Relaxed structures from a DFT study of H2S adsorbed on GaN(0001), with NH2 on three in four of the top Ga atoms and NH3 on the rest

They can include metastable forms and reference structures, such as a clean host or a free molecule. Learned potentials proposed many of the starting structures, and made any amorphous part.

A slab (Ga48H38N60S), relaxed in r2SCAN+rVV10 with the first 57 atoms held:
147
Lattice="11.0056 0 0 -5.5028 9.5311 0 0 0 29" pbc="T T F"
H 1.828 0.011 5
H -0.904 1.588 5
H 1.828 3.165 5
H 7.331 3.188 5
H 4.598 4.766 5
H 7.33 6.342 5
H 1.827 6.365 5
H -0.904 7.942 5
H 1.828 9.52 5
N 7.339 0.003 6.02
N 4.586 1.588 5.954
N 10.085 1.588 6.02
N 1.836 3.18 6.02
N 7.339 3.174 6.02
N -0.917 4.766 5.954
N 4.582 4.766 6.02
N -3.667 6.357 6.02
N 1.836 6.351 6.02
N -0.921 7.942 6.02
N 4.586 7.943 5.954
N -3.667 9.528 6.02
Ga 3.708 0.068 6.603
Ga 0.917 1.588 6.64
Ga 6.341 1.589 6.604
Ga 3.708 3.109 6.603
Ga -1.795 3.245 6.604
Ga 0.839 4.766 6.603
Ga 6.42 4.766 6.64
Ga -1.795 6.286 6.603
Ga 3.708 6.422 6.603
Ga 0.917 7.943 6.64
Ga 6.342 7.943 6.603
Ga 3.708 9.463 6.604
N 3.668 0 8.56
N 9.171 0 8.56
N 0.917 1.589 8.56
N 6.42 1.589 8.56
N -1.834 3.177 8.56
N 3.668 3.177 8.56
N 0.917 4.766 8.56
N 6.42 4.766 8.56
N -1.834 6.354 8.56
N 3.668 6.354 8.56
N -4.586 7.943 8.56
N 0.917 7.943 8.56
Ga 1.834 0 9.198
Ga 7.337 0 9.198
Ga -0.917 1.589 9.198
Ga 4.586 1.589 9.198
Ga 1.834 3.177 9.198
Ga 7.337 3.177 9.198
Ga -0.917 4.766 9.198
Ga 4.586 4.766 9.198
Ga -3.668 6.354 9.198
Ga 1.834 6.354 9.198
Ga -0.917 7.943 9.198
Ga 4.586 7.943 9.198
N 1.836 0.003 11.145
N -0.912 1.586 11.137
N 4.586 1.587 11.146
N 1.831 3.172 11.137
N 7.337 3.183 11.137
N -0.919 4.766 11.146
N 4.592 4.765 11.136
N 1.831 6.36 11.137
N 7.333 6.354 11.144
N -0.915 7.941 11.144
N 4.587 7.944 11.146
N 1.83 9.528 11.137
Ga 9.165 0.004 11.782
Ga 0.917 1.587 11.803
Ga 6.427 1.592 11.782
Ga 3.665 3.182 11.778
Ga 9.171 3.168 11.781
Ga 0.923 4.766 11.777
Ga 6.421 4.766 11.804
Ga 3.667 6.349 11.776
Ga -1.84 6.357 11.791
Ga -4.582 7.946 11.792
Ga 0.916 7.944 11.803
Ga -1.833 9.526 11.792
N 9.157 0.005 13.723
N 0.917 1.587 13.743
N 6.432 1.598 13.722
N 3.663 3.185 13.716
N 9.174 3.161 13.722
N 0.926 4.766 13.717
N 6.422 4.767 13.744
N 3.665 6.345 13.713
N -1.846 6.353 13.743
N 0.914 7.944 13.741
N -4.584 7.954 13.746
N -1.825 9.525 13.746
Ga 4.593 1.602 14.288
Ga -0.912 4.756 14.282
Ga 4.571 7.941 14.286
Ga 1.844 0.014 14.405
Ga 7.324 0.002 14.398
Ga 10.093 1.576 14.399
Ga 1.831 3.179 14.389
Ga 7.345 3.187 14.398
Ga 4.585 4.764 14.394
Ga 1.838 6.358 14.39
Ga 7.32 6.356 14.407
Ga -0.91 7.927 14.407
N 7.186 0.065 16.311
N 1.989 0.163 16.307
N 10.113 1.414 16.312
N 4.665 1.687 16.279
N 1.787 3.188 16.313
N 7.483 3.273 16.31
N -0.878 4.657 16.268
N 4.619 4.668 16.306
N 1.901 6.409 16.304
N 7.121 6.405 16.308
N -0.843 7.73 16.307
N 4.466 7.933 16.278
H 4.716 2.689 16.546
H -0.045 4.114 16.545
H 3.577 7.468 16.543
H 5.509 1.17 16.581
H 1.877 2.2 16.573
H 2.658 3.594 16.649
H -1.747 4.183 16.576
H 5.417 5.24 16.591
H 0.995 6.793 16.588
H 5.255 7.395 16.647
H 4.491 8.916 16.594
H 8.045 0.439 16.706
H 3.814 1.275 16.666
H -0.046 1.837 16.68
H 9.371 1.978 16.719
H 7.387 2.342 16.707
H 6.681 3.771 16.686
H 3.826 5.162 16.708
H 1.873 5.457 16.658
H -0.803 5.594 16.669
H -3.649 7.305 16.707
H -1.73 7.47 16.721
H 1.652 8.647 16.676
H -2.832 9.053 16.696
H 1.128 0.064 16.834
H 7.614 5.691 16.833
H -0.466 8.512 16.831
H 1.214 3.913 18.368
H 1.499 5.723 18.983
S 0.95 4.612 19.499

A slab (Ga48H38N60S), relaxed in r2SCAN+rVV10 with the first 57 atoms held:
147
Lattice="11.0056 0 0 -5.5028 9.5311 0 0 0 29" pbc="T T F"
H 1.828 0.011 5
H -0.904 1.588 5
H 1.828 3.165 5
H 7.331 3.188 5
H 4.598 4.766 5
H 7.33 6.342 5
H 1.827 6.365 5
H -0.904 7.942 5
H 1.828 9.52 5
N 7.339 0.003 6.02
N 4.586 1.588 5.954
N 10.085 1.588 6.02
N 1.836 3.18 6.02
N 7.339 3.174 6.02
N -0.917 4.766 5.954
N 4.582 4.766 6.02
N -3.667 6.357 6.02
N 1.836 6.351 6.02
N -0.921 7.942 6.02
N 4.586 7.943 5.954
N -3.667 9.528 6.02
Ga 3.708 0.068 6.603
Ga 0.917 1.588 6.64
Ga 6.341 1.589 6.604
Ga 3.708 3.109 6.603
Ga -1.795 3.245 6.604
Ga 0.839 4.766 6.603
Ga 6.42 4.766 6.64
Ga -1.795 6.286 6.603
Ga 3.708 6.422 6.603
Ga 0.917 7.943 6.64
Ga 6.342 7.943 6.603
Ga 3.708 9.463 6.604
N 3.668 0 8.56
N 9.171 0 8.56
N 0.917 1.589 8.56
N 6.42 1.589 8.56
N -1.834 3.177 8.56
N 3.668 3.177 8.56
N 0.917 4.766 8.56
N 6.42 4.766 8.56
N -1.834 6.354 8.56
N 3.668 6.354 8.56
N -4.586 7.943 8.56
N 0.917 7.943 8.56
Ga 1.834 0 9.198
Ga 7.337 0 9.198
Ga -0.917 1.589 9.198
Ga 4.586 1.589 9.198
Ga 1.834 3.177 9.198
Ga 7.337 3.177 9.198
Ga -0.917 4.766 9.198
Ga 4.586 4.766 9.198
Ga -3.668 6.354 9.198
Ga 1.834 6.354 9.198
Ga -0.917 7.943 9.198
Ga 4.586 7.943 9.198
N 1.836 0.003 11.145
N -0.912 1.586 11.137
N 4.586 1.587 11.146
N 1.831 3.172 11.137
N 7.337 3.183 11.137
N -0.919 4.766 11.146
N 4.592 4.765 11.136
N 1.831 6.36 11.136
N 7.333 6.354 11.144
N -0.915 7.941 11.144
N 4.587 7.944 11.146
N 1.83 9.528 11.137
Ga 9.165 0.004 11.782
Ga 0.917 1.587 11.803
Ga 6.427 1.592 11.782
Ga 3.665 3.182 11.777
Ga 9.171 3.168 11.781
Ga 0.923 4.766 11.777
Ga 6.421 4.766 11.804
Ga 3.667 6.349 11.776
Ga -1.84 6.357 11.791
Ga -4.582 7.946 11.792
Ga 0.916 7.944 11.802
Ga -1.833 9.526 11.792
N 9.157 0.005 13.723
N 0.917 1.587 13.743
N 6.432 1.599 13.723
N 3.663 3.185 13.716
N 9.174 3.161 13.722
N 0.926 4.766 13.716
N 6.422 4.767 13.743
N 3.665 6.346 13.713
N -1.846 6.352 13.743
N 0.914 7.945 13.741
N -4.584 7.954 13.745
N -1.825 9.525 13.746
Ga 4.593 1.602 14.287
Ga -0.912 4.756 14.282
Ga 4.571 7.941 14.286
Ga 1.844 0.014 14.405
Ga 7.324 0.002 14.398
Ga 10.093 1.576 14.399
Ga 1.831 3.179 14.39
Ga 7.345 3.187 14.398
Ga 4.585 4.764 14.394
Ga 1.837 6.358 14.389
Ga 7.32 6.356 14.407
Ga -0.91 7.927 14.407
N 7.185 0.065 16.311
N 1.99 0.162 16.307
N 10.112 1.414 16.312
N 4.663 1.688 16.279
N 1.786 3.191 16.313
N 7.483 3.274 16.31
N -0.876 4.655 16.269
N 4.618 4.668 16.306
N 1.9 6.41 16.303
N 7.121 6.405 16.308
N -0.842 7.73 16.307
N 4.466 7.933 16.277
H 4.713 2.69 16.546
H -0.043 4.113 16.544
H 3.577 7.469 16.542
H 5.506 1.171 16.582
H 1.875 2.204 16.576
H 2.659 3.595 16.649
H -1.744 4.183 16.577
H 5.416 5.241 16.591
H 0.994 6.793 16.587
H 5.255 7.396 16.647
H 4.491 8.917 16.593
H 8.045 0.438 16.706
H 3.811 1.276 16.665
H -0.047 1.837 16.68
H 9.371 1.978 16.719
H 7.387 2.342 16.707
H 6.68 3.77 16.686
H 3.825 5.163 16.707
H 1.872 5.457 16.656
H -0.8 5.593 16.669
H -3.648 7.305 16.707
H -1.728 7.467 16.72
H 1.65 8.648 16.675
H -2.832 9.051 16.696
H 1.129 0.065 16.835
H 7.614 5.691 16.832
H -0.468 8.513 16.832
H 1.218 3.938 18.376
H 1.521 5.746 18.989
S 0.959 4.641 19.505

A slab (Ga48H38N60S), relaxed in r2SCAN+rVV10 with the first 57 atoms held:
147
Lattice="11.0056 0 0 -5.5028 9.5311 0 0 0 29" pbc="T T F"
H 1.828 0.011 5
H -0.904 1.588 5
H 1.828 3.165 5
H 7.331 3.188 5
H 4.598 4.766 5
H 7.33 6.342 5
H 1.827 6.365 5
H -0.904 7.942 5
H 1.828 9.52 5
N 7.339 0.003 6.02
N 4.586 1.588 5.954
N 10.085 1.588 6.02
N 1.836 3.18 6.02
N 7.339 3.174 6.02
N -0.917 4.766 5.954
N 4.582 4.766 6.02
N -3.667 6.357 6.02
N 1.836 6.351 6.02
N -0.921 7.942 6.02
N 4.586 7.943 5.954
N -3.667 9.528 6.02
Ga 3.708 0.068 6.603
Ga 0.917 1.588 6.64
Ga 6.341 1.589 6.604
Ga 3.708 3.109 6.603
Ga -1.795 3.245 6.604
Ga 0.839 4.766 6.603
Ga 6.42 4.766 6.64
Ga -1.795 6.286 6.603
Ga 3.708 6.422 6.603
Ga 0.917 7.943 6.64
Ga 6.342 7.943 6.603
Ga 3.708 9.463 6.604
N 3.668 0 8.56
N 9.171 0 8.56
N 0.917 1.589 8.56
N 6.42 1.589 8.56
N -1.834 3.177 8.56
N 3.668 3.177 8.56
N 0.917 4.766 8.56
N 6.42 4.766 8.56
N -1.834 6.354 8.56
N 3.668 6.354 8.56
N -4.586 7.943 8.56
N 0.917 7.943 8.56
Ga 1.834 0 9.198
Ga 7.337 0 9.198
Ga -0.917 1.589 9.198
Ga 4.586 1.589 9.198
Ga 1.834 3.177 9.198
Ga 7.337 3.177 9.198
Ga -0.917 4.766 9.198
Ga 4.586 4.766 9.198
Ga -3.668 6.354 9.198
Ga 1.834 6.354 9.198
Ga -0.917 7.943 9.198
Ga 4.586 7.943 9.198
N 1.836 0.003 11.144
N -0.912 1.586 11.137
N 4.586 1.587 11.146
N 1.831 3.172 11.137
N 7.337 3.183 11.137
N -0.919 4.767 11.146
N 4.592 4.765 11.136
N 1.832 6.36 11.137
N 7.333 6.354 11.144
N -0.915 7.941 11.144
N 4.587 7.944 11.146
N 1.829 9.528 11.137
Ga 9.164 0.004 11.78
Ga 0.917 1.587 11.803
Ga 6.427 1.593 11.782
Ga 3.666 3.182 11.777
Ga 9.171 3.169 11.78
Ga 0.923 4.767 11.777
Ga 6.421 4.766 11.804
Ga 3.666 6.348 11.777
Ga -1.84 6.357 11.791
Ga -4.582 7.946 11.791
Ga 0.916 7.944 11.804
Ga -1.833 9.526 11.792
N 9.156 0.004 13.721
N 0.917 1.587 13.742
N 6.432 1.599 13.723
N 3.663 3.185 13.715
N 9.174 3.162 13.721
N 0.926 4.767 13.716
N 6.422 4.767 13.743
N 3.664 6.345 13.715
N -1.846 6.353 13.743
N 0.915 7.943 13.744
N -4.585 7.954 13.745
N -1.826 9.525 13.746
Ga 4.593 1.602 14.288
Ga -0.912 4.756 14.282
Ga 4.571 7.941 14.286
Ga 1.843 0.013 14.404
Ga 7.324 0.002 14.398
Ga 10.091 1.575 14.393
Ga 1.831 3.18 14.388
Ga 7.346 3.188 14.399
Ga 4.586 4.763 14.393
Ga 1.837 6.355 14.395
Ga 7.32 6.356 14.406
Ga -0.91 7.928 14.407
N 7.191 0.075 16.312
N 1.986 0.165 16.306
N 10.109 1.427 16.309
N 4.668 1.691 16.28
N 1.78 3.177 16.311
N 7.489 3.278 16.311
N -0.864 4.678 16.269
N 4.621 4.669 16.305
N 1.907 6.425 16.307
N 7.121 6.409 16.307
N -0.846 7.735 16.308
N 4.464 7.936 16.277
H 4.715 2.695 16.544
H -0.029 4.139 16.547
H 3.572 7.471 16.539
H 5.515 1.178 16.581
H 1.903 2.188 16.554
H -1.727 4.209 16.593
H 5.419 5.244 16.588
H -0.787 5.626 16.646
H 1.009 6.818 16.598
H 5.251 7.399 16.649
H 4.487 8.918 16.595
H 8.052 0.455 16.697
H 3.82 1.277 16.671
H -0.039 1.849 16.653
H 9.38 2.019 16.7
H 7.389 2.348 16.709
H 2.629 3.611 16.666
H 6.689 3.778 16.688
H 3.829 5.165 16.704
H 1.891 5.488 16.701
H -3.656 7.314 16.701
H -1.737 7.488 16.721
H 1.664 8.66 16.684
H -2.834 9.063 16.703
H 1.128 0.078 16.839
H 7.619 5.702 16.835
H -0.461 8.515 16.828
H 0.912 3.221 18.329
H -0.51 2.138 19.073
S 0.27 3.134 19.522

A slab (Ga48H38N60S), relaxed in r2SCAN+rVV10 with the first 57 atoms held:
147
Lattice="11.0056 0 0 -5.5028 9.5311 0 0 0 29" pbc="T T F"
H 1.828 0.011 5
H -0.904 1.588 5
H 1.828 3.165 5
H 7.331 3.188 5
H 4.598 4.766 5
H 7.33 6.342 5
H 1.827 6.365 5
H -0.904 7.942 5
H 1.828 9.52 5
N 7.339 0.003 6.02
N 4.586 1.588 5.954
N 10.085 1.588 6.02
N 1.836 3.18 6.02
N 7.339 3.174 6.02
N -0.917 4.766 5.954
N 4.582 4.766 6.02
N -3.667 6.357 6.02
N 1.836 6.351 6.02
N -0.921 7.942 6.02
N 4.586 7.943 5.954
N -3.667 9.528 6.02
Ga 3.708 0.068 6.603
Ga 0.917 1.588 6.64
Ga 6.341 1.589 6.604
Ga 3.708 3.109 6.603
Ga -1.795 3.245 6.604
Ga 0.839 4.766 6.603
Ga 6.42 4.766 6.64
Ga -1.795 6.286 6.603
Ga 3.708 6.422 6.603
Ga 0.917 7.943 6.64
Ga 6.342 7.943 6.603
Ga 3.708 9.463 6.604
N 3.668 0 8.56
N 9.171 0 8.56
N 0.917 1.589 8.56
N 6.42 1.589 8.56
N -1.834 3.177 8.56
N 3.668 3.177 8.56
N 0.917 4.766 8.56
N 6.42 4.766 8.56
N -1.834 6.354 8.56
N 3.668 6.354 8.56
N -4.586 7.943 8.56
N 0.917 7.943 8.56
Ga 1.834 0 9.198
Ga 7.337 0 9.198
Ga -0.917 1.589 9.198
Ga 4.586 1.589 9.198
Ga 1.834 3.177 9.198
Ga 7.337 3.177 9.198
Ga -0.917 4.766 9.198
Ga 4.586 4.766 9.198
Ga -3.668 6.354 9.198
Ga 1.834 6.354 9.198
Ga -0.917 7.943 9.198
Ga 4.586 7.943 9.198
N 1.836 0.004 11.144
N -0.912 1.586 11.138
N 4.586 1.587 11.146
N 1.83 3.172 11.136
N 7.337 3.183 11.137
N -0.919 4.766 11.146
N 4.592 4.765 11.136
N 1.832 6.36 11.136
N 7.333 6.354 11.144
N -0.915 7.94 11.144
N 4.587 7.944 11.146
N 1.83 9.529 11.137
Ga 9.165 0.005 11.782
Ga 0.917 1.587 11.805
Ga 6.427 1.593 11.782
Ga 3.664 3.182 11.777
Ga 9.171 3.169 11.781
Ga 0.923 4.767 11.777
Ga 6.421 4.766 11.803
Ga 3.667 6.349 11.777
Ga -1.84 6.356 11.79
Ga -4.581 7.947 11.791
Ga 0.917 7.944 11.802
Ga -1.834 9.526 11.792
N 9.157 0.006 13.724
N 0.918 1.586 13.744
N 6.431 1.599 13.724
N 3.662 3.184 13.716
N 9.174 3.162 13.723
N 0.927 4.768 13.714
N 6.421 4.767 13.742
N 3.666 6.346 13.715
N -1.846 6.351 13.742
N 0.917 7.944 13.741
N -4.583 7.955 13.744
N -1.825 9.523 13.745
Ga 4.591 1.601 14.286
Ga -0.909 4.755 14.282
Ga 4.572 7.942 14.285
Ga 1.846 0.013 14.411
Ga 7.323 0.003 14.399
Ga 10.094 1.577 14.399
Ga 1.831 3.18 14.394
Ga 7.346 3.189 14.398
Ga 4.585 4.762 14.392
Ga 1.839 6.356 14.392
Ga 7.319 6.357 14.403
Ga -0.908 7.926 14.401
N 7.184 0.069 16.314
N 1.964 0.176 16.31
N 10.099 1.43 16.314
N 4.634 1.69 16.278
N 1.73 3.206 16.307
N 7.469 3.277 16.315
N -0.857 4.676 16.275
N 4.618 4.669 16.306
N 1.903 6.432 16.306
N 7.119 6.386 16.305
N -0.84 7.734 16.305
N 4.472 7.942 16.278
H 4.676 2.693 16.543
H -0.007 4.141 16.541
H 3.583 7.476 16.543
H 5.473 1.178 16.594
H 3.774 1.272 16.644
H 1.837 2.228 16.592
H -1.72 4.203 16.59
H 5.409 5.256 16.584
H -0.794 5.634 16.632
H 1.001 6.825 16.585
H 5.265 7.41 16.646
H 4.494 8.926 16.591
H 8.042 0.452 16.702
H -0.079 1.894 16.679
H 9.337 1.983 16.698
H 7.37 2.342 16.703
H 2.555 3.651 16.699
H 6.649 3.762 16.671
H 3.818 5.158 16.698
H 1.878 5.495 16.696
H -3.628 7.265 16.735
H -1.748 7.548 16.712
H 1.669 8.65 16.675
H 1.08 0.15 16.806
H 7.615 5.648 16.794
H -0.449 8.533 16.794
H -2.92 9.051 16.769
H -1.44 7.134 19.193
H -3.279 6.577 19.407
S -2.595 7.724 19.544
